Relaxed structures: F-43m GaP(110) on P42/m PdS(110)

3 cells of GaP(110) on 1 of PdS(110), with [1-1-2] along [001]; the film is strained by −0.6% and −3.1% in the plane and +1.1% along its normal. The learned potential PET-MAD placed the film on the substrate, for up to three pairs of terminations. DFT then relaxed up to 6 Å on each side of the interface, with the rest of the substrate held and the rest of the film rigid, and the same atoms of each slab alone.

The strained slab of F-43m GaP(110) alone (30 Ga and 30 P atoms), relaxed in r2SCAN+rVV10:
60
Lattice="6.6154 0 0 0 9.1186 0 0 0 32" pbc="T T F"
P 4.315 0.645 7.041
P 2.111 3.684 7.041
P 6.519 6.725 7.041
Ga 4.15 2.84 7.659
Ga 1.943 5.879 7.658
Ga 6.355 8.918 7.659
Ga 3.368 0.02 9.125
Ga 1.162 3.059 9.125
Ga 5.572 6.098 9.126
P 1.146 0.746 9.228
P 5.556 3.785 9.228
P 3.351 6.825 9.228
P 4.435 0.74 11.127
P 2.228 3.78 11.127
P 0.023 6.819 11.127
Ga 0.041 0.017 11.171
Ga 4.45 3.057 11.172
Ga 2.245 6.097 11.172
Ga 3.361 0.029 13.085
P 1.146 0.758 13.085
Ga 1.155 3.068 13.085
P 5.556 3.797 13.085
Ga 5.566 6.108 13.085
P 3.351 6.837 13.085
Ga 0.053 0.029 15.028
P 4.454 0.758 15.028
Ga 4.463 3.068 15.028
P 2.248 3.797 15.028
Ga 2.258 6.108 15.028
P 0.043 6.837 15.028
Ga 3.361 0.029 16.97
P 1.146 0.758 16.97
Ga 1.155 3.068 16.97
P 5.556 3.797 16.97
Ga 5.566 6.108 16.97
P 3.351 6.837 16.97
Ga 0.053 0.029 18.912
P 4.454 0.758 18.913
Ga 4.463 3.068 18.912
P 2.248 3.797 18.913
Ga 2.258 6.108 18.912
P 0.043 6.837 18.913
Ga 3.346 0.018 20.825
Ga 1.141 3.057 20.825
Ga 5.551 6.097 20.825
P 1.125 0.743 20.87
P 5.535 3.783 20.87
P 3.33 6.822 20.87
P 4.455 0.751 22.766
P 2.25 3.79 22.766
P 0.045 6.83 22.766
Ga 0.06 0.024 22.871
Ga 4.47 3.063 22.871
Ga 2.265 6.103 22.871
Ga 0.841 2.846 24.336
Ga 5.251 5.886 24.336
Ga 3.046 8.925 24.336
P 1.006 0.652 24.959
P 5.417 3.692 24.959
P 3.212 6.731 24.959
